Relaxed structures: Fm-3m NaF(100) on Fm-3m SrF2(110)

9 cells of NaF(100) on 4 of SrF2(110), with [01-2] along [1-1-1]; the film is strained by +3.7% and −2.2% in the plane and −0.1% along its normal. The learned potential PET-MAD placed the film on the substrate, for up to three pairs of terminations. DFT then relaxed up to 6 Å on each side of the interface, with the rest of the substrate held and the rest of the film rigid, and the same atoms of each slab alone.

The interface (144 F, 72 Na and 36 Sr atoms), relaxed in r2SCAN+rVV10:
252
Lattice="8.1655 5.7739 0 -8.1655 5.7739 0 0 0 48" pbc="T T F"
F -6.123 4.419 6.63
F -2.04 4.419 6.63
F 2.042 4.419 6.63
F 6.125 4.419 6.63
F -6.123 7.128 6.637
F -2.04 7.128 6.637
F 2.042 7.128 6.637
F 6.125 7.128 6.637
Sr 0 0 6.765
Sr -4.083 5.774 6.765
Sr 0 5.774 6.765
Sr 4.083 5.774 6.765
Sr -2.042 2.887 8.589
Sr 2.04 2.887 8.589
Sr -2.042 8.661 8.589
Sr 2.04 8.661 8.589
F 0.001 1.447 8.677
F -4.082 4.326 8.675
F 0.001 4.326 8.675
F 4.083 4.326 8.675
F -4.082 7.221 8.677
F 0.001 7.221 8.677
F 4.084 7.221 8.677
F 0.001 10.1 8.675
Sr -0.001 0 10.714
F -2.041 1.446 10.68
F 2.042 1.446 10.68
F -2.041 4.326 10.678
F 2.042 4.326 10.678
Sr -4.083 5.774 10.714
Sr -0.001 5.774 10.714
Sr 4.082 5.774 10.714
F -2.041 7.22 10.68
F 2.042 7.22 10.68
F -2.041 10.1 10.678
F 2.042 10.1 10.678
F 0 1.444 12.735
Sr -2.041 2.887 12.735
Sr 2.041 2.887 12.735
F -4.083 4.33 12.735
F 0 4.33 12.735
F 4.083 4.33 12.735
F -4.083 7.217 12.735
F 0 7.217 12.735
F 4.083 7.217 12.735
Sr -2.041 8.661 12.735
Sr 2.041 8.661 12.735
F 0 10.104 12.735
Sr 0 0 14.776
F -2.041 1.444 14.776
F 2.041 1.444 14.776
F -6.124 4.33 14.776
F -2.041 4.33 14.776
F 2.041 4.33 14.776
F 6.124 4.33 14.776
Sr -4.083 5.774 14.776
Sr 0 5.774 14.776
Sr 4.083 5.774 14.776
F -2.041 7.217 14.776
F 2.041 7.217 14.776
F 0 1.444 16.818
Sr -2.041 2.887 16.818
Sr 2.041 2.887 16.818
F -4.083 4.33 16.818
F 0 4.33 16.818
F 4.083 4.33 16.818
F -4.083 7.217 16.818
F 0 7.217 16.818
F 4.083 7.217 16.818
Sr -2.041 8.661 16.818
Sr 2.041 8.661 16.818
F 0 10.104 16.818
F 2.039 4.331 18.849
Sr -4.083 5.768 18.836
Sr -0.002 5.773 18.816
Sr 4.079 5.78 18.827
F -2.048 7.215 18.849
Sr -0.003 0.001 18.86
F -2.032 1.45 18.881
F 2.032 1.438 18.861
F -2.057 4.322 18.869
F 6.132 4.337 18.855
F 2.049 7.226 18.864
F 2.031 10.102 18.879
F -0.021 4.288 20.811
F 4.068 4.321 20.824
F 0.013 7.256 20.806
F 0.005 1.427 20.945
Sr 2.046 2.869 20.935
F -4.094 4.319 20.896
F -4.074 7.219 20.852
F 4.085 7.248 20.867
Sr -2.052 8.674 20.93
F -0.019 10.123 20.934
Sr -2.038 2.877 20.969
Sr 2.025 8.682 20.965
Sr 0 5.772 22.703
F 1.983 4.41 22.834
Sr -4.062 5.779 22.806
Sr 4.049 5.782 22.761
F -2.046 4.419 22.948
F 5.975 4.354 22.939
Sr 8.147 5.772 22.921
F 2.039 7.139 22.925
F -1.958 7.161 22.86
F -6.176 4.4 23.003
F 6.139 7.147 23.006
F -6.002 7.197 22.971
F -4.505 5.141 25.238
F -0.067 5.717 25.198
F 4.365 6.287 25.222
F 0.673 1.122 25.281
Na 0.4 3.405 25.323
Na 5.029 3.995 25.306
Na -5.221 7.438 25.306
Na -0.605 8.032 25.281
Na 3.989 8.604 25.319
F -0.833 10.307 25.311
Na -2.264 5.343 25.419
Na 2.135 6.065 25.412
Na 6.56 6.778 25.394
Na 1.454 10.409 25.394
F 2.682 3.848 25.494
F -2.89 7.565 25.452
F -1.902 3.163 25.568
F 1.717 8.249 25.555
Na 0.781 1.208 27.627
F 0.379 3.467 27.638
F 4.948 4.119 27.629
Na -4.588 5.087 27.637
Na -0.081 5.716 27.645
Na 4.421 6.339 27.639
F -5.126 7.304 27.634
F -0.566 7.955 27.624
F 3.991 8.598 27.643
Na -0.954 10.213 27.624
Na -1.901 3.147 27.733
Na 2.658 3.789 27.686
F -2.332 5.396 27.688
F 2.168 6.03 27.69
F 6.679 6.663 27.665
Na -2.84 7.632 27.665
Na 1.715 8.275 27.723
F 1.319 10.535 27.662
F 0.808 1.224 29.933
Na 0.372 3.467 29.938
Na 4.915 4.112 29.932
F -4.617 5.071 29.936
F -0.088 5.714 29.938
F 4.442 6.354 29.937
Na 6.71 6.666 29.945
Na -5.091 7.311 29.934
F -2.822 7.64 29.944
Na -0.553 7.958 29.932
Na 3.991 8.599 29.941
F -0.984 10.201 29.932
Na 1.28 10.532 29.944
F -1.901 3.145 29.969
F 2.644 3.786 29.951
Na -2.354 5.397 29.956
Na 2.178 6.03 29.958
F 1.719 8.28 29.965
Na 0.818 1.222 32.227
Na -1.904 3.147 32.227
F 0.365 3.468 32.227
Na 2.633 3.789 32.227
F 4.901 4.109 32.227
Na -4.625 5.072 32.227
F -2.357 5.393 32.227
Na -0.089 5.713 32.227
F 2.179 6.034 32.227
Na 4.447 6.355 32.227
F 6.715 6.676 32.227
F -5.079 7.317 32.227
Na -2.811 7.638 32.227
F -0.543 7.959 32.227
Na 1.725 8.279 32.227
F 3.994 8.6 32.227
Na -0.996 10.204 32.227
F 1.272 10.525 32.227
F 0.818 1.222 34.499
F -1.904 3.147 34.499
Na 0.365 3.468 34.499
F 2.633 3.789 34.499
Na 4.901 4.109 34.499
F -4.625 5.072 34.499
Na -2.357 5.393 34.499
F -0.089 5.713 34.499
Na 2.179 6.034 34.499
F 4.447 6.355 34.499
Na 6.715 6.676 34.499
Na -5.079 7.317 34.499
F -2.811 7.638 34.499
Na -0.543 7.959 34.499
F 1.725 8.279 34.499
Na 3.994 8.6 34.499
F -0.996 10.204 34.499
Na 1.272 10.525 34.499
Na 0.818 1.222 36.77
Na -1.904 3.147 36.77
F 0.365 3.468 36.77
Na 2.633 3.789 36.77
F 4.901 4.109 36.77
Na -4.625 5.072 36.77
F -2.357 5.393 36.77
Na -0.089 5.713 36.77
F 2.179 6.034 36.77
Na 4.447 6.355 36.77
F 6.715 6.676 36.77
F -5.079 7.317 36.77
Na -2.811 7.638 36.77
F -0.543 7.959 36.77
Na 1.725 8.279 36.77
F 3.994 8.6 36.77
Na -0.996 10.204 36.77
F 1.272 10.525 36.77
F 0.825 1.227 39.053
F -1.897 3.151 39.053
Na 0.371 3.472 39.058
F 2.639 3.793 39.053
Na 4.907 4.114 39.058
F -4.619 5.076 39.053
Na -2.351 5.396 39.058
F -0.083 5.718 39.053
Na 2.185 6.038 39.058
F 4.454 6.359 39.053
Na 6.722 6.68 39.058
Na -5.073 7.321 39.058
F -2.804 7.642 39.053
Na -0.537 7.963 39.058
F 1.732 8.284 39.053
Na 4 8.604 39.058
F -0.99 10.208 39.053
Na 1.278 10.529 39.058
Na 0.818 1.221 41.327
Na -1.904 3.146 41.327
Na 2.633 3.787 41.327
Na -4.625 5.07 41.327
Na -0.089 5.712 41.327
Na 4.447 6.353 41.327
Na -2.811 7.636 41.327
Na 1.726 8.278 41.327
Na -0.996 10.202 41.327
F 0.366 3.467 41.36
F 4.902 4.108 41.36
F -2.356 5.391 41.36
F 2.18 6.033 41.36
F 6.716 6.675 41.36
F -5.078 7.316 41.36
F -0.542 7.958 41.36
F 3.995 8.599 41.36
F 1.273 10.524 41.36

The strained slab of Fm-3m NaF(100) alone (72 F and 72 Na atoms), relaxed in r2SCAN+rVV10:
144
Lattice="8.1655 5.7739 0 -8.1655 5.7739 0 0 0 30.24" pbc="T T F"
F 0.813 1.224 7.118
F -1.909 3.148 7.117
F 2.628 3.791 7.116
F -4.631 5.074 7.115
F -0.094 5.714 7.118
F 4.443 6.358 7.118
Na 6.711 6.678 7.15
Na -5.086 7.319 7.149
F -2.815 7.64 7.119
F 1.718 8.282 7.119
F -1.002 10.207 7.119
Na 0.361 3.468 7.15
Na 4.896 4.114 7.151
Na -2.363 5.395 7.151
Na 2.174 6.037 7.15
Na -0.547 7.96 7.152
Na 3.988 8.602 7.15
Na 1.266 10.527 7.152
Na 0.811 1.225 9.421
Na -1.908 3.149 9.421
F 0.36 3.47 9.427
Na 2.628 3.792 9.421
F 4.897 4.113 9.428
Na -4.629 5.075 9.417
F -2.361 5.396 9.427
Na -0.093 5.714 9.421
F 2.174 6.037 9.428
Na 4.441 6.359 9.423
F 6.709 6.679 9.428
F -5.083 7.322 9.425
Na -2.816 7.642 9.422
F -0.548 7.962 9.429
Na 1.719 8.283 9.424
F 3.988 8.605 9.427
Na -1.003 10.206 9.423
F 1.267 10.529 9.429
F 0.813 1.226 11.71
F -1.908 3.148 11.709
Na 0.36 3.471 11.711
F 2.629 3.791 11.71
Na 4.896 4.114 11.711
F -4.63 5.078 11.709
Na -2.363 5.395 11.709
F -0.092 5.715 11.709
Na 2.176 6.032 11.711
F 4.439 6.359 11.711
Na 6.708 6.681 11.71
Na -5.084 7.32 11.711
F -2.815 7.642 11.709
Na -0.548 7.96 11.709
F 1.721 8.284 11.71
Na 3.988 8.607 11.711
F -1.002 10.209 11.711
Na 1.265 10.527 11.711
Na 0.814 1.227 13.992
Na -1.908 3.152 13.992
F 0.36 3.472 13.992
Na 2.628 3.793 13.992
F 4.896 4.114 13.992
Na -4.63 5.076 13.992
F -2.362 5.397 13.992
Na -0.094 5.718 13.992
F 2.175 6.038 13.992
Na 4.443 6.359 13.992
F 6.711 6.68 13.992
F -5.083 7.322 13.992
Na -2.815 7.642 13.992
F -0.547 7.963 13.992
Na 1.721 8.284 13.992
F 3.989 8.605 13.992
Na -1.001 10.209 13.992
F 1.267 10.529 13.992
F 0.814 1.227 16.264
F -1.908 3.152 16.264
Na 0.36 3.472 16.264
F 2.628 3.793 16.264
Na 4.896 4.114 16.264
F -4.63 5.076 16.264
Na -2.362 5.397 16.264
F -0.094 5.718 16.264
Na 2.175 6.038 16.264
F 4.443 6.359 16.264
Na 6.711 6.68 16.264
Na -5.083 7.322 16.264
F -2.815 7.642 16.264
Na -0.547 7.963 16.264
F 1.721 8.284 16.264
Na 3.989 8.605 16.264
F -1.001 10.209 16.264
Na 1.267 10.529 16.264
Na 0.814 1.227 18.536
Na -1.908 3.152 18.536
F 0.36 3.472 18.536
Na 2.628 3.793 18.536
F 4.896 4.114 18.536
Na -4.63 5.076 18.536
F -2.362 5.397 18.536
Na -0.094 5.718 18.536
F 2.175 6.038 18.536
Na 4.443 6.359 18.536
F 6.711 6.68 18.536
F -5.083 7.322 18.536
Na -2.815 7.642 18.536
F -0.547 7.963 18.536
Na 1.721 8.284 18.536
F 3.989 8.605 18.536
Na -1.001 10.209 18.536
F 1.267 10.529 18.536
F 0.82 1.231 20.818
F -1.902 3.156 20.818
Na 0.366 3.476 20.823
F 2.635 3.797 20.818
Na 4.903 4.118 20.823
F -4.623 5.08 20.818
Na -2.356 5.401 20.823
F -0.087 5.722 20.818
Na 2.181 6.043 20.823
F 4.449 6.364 20.818
Na 6.717 6.684 20.823
Na -5.077 7.326 20.823
F -2.809 7.647 20.818
Na -0.541 7.967 20.823
F 1.728 8.288 20.818
Na 3.995 8.609 20.823
F -0.994 10.213 20.818
Na 1.273 10.533 20.823
Na 0.814 1.225 23.092
Na -1.908 3.15 23.092
F 0.361 3.471 23.125
Na 2.628 3.792 23.092
F 4.897 4.113 23.125
Na -4.63 5.075 23.092
F -2.361 5.396 23.125
Na -0.093 5.716 23.092
F 2.176 6.037 23.125
Na 4.443 6.358 23.092
F 6.712 6.679 23.125
F -5.083 7.321 23.125
Na -2.815 7.641 23.092
F -0.546 7.962 23.125
Na 1.721 8.282 23.092
F 3.99 8.604 23.125
Na -1.001 10.207 23.092
F 1.268 10.528 23.125
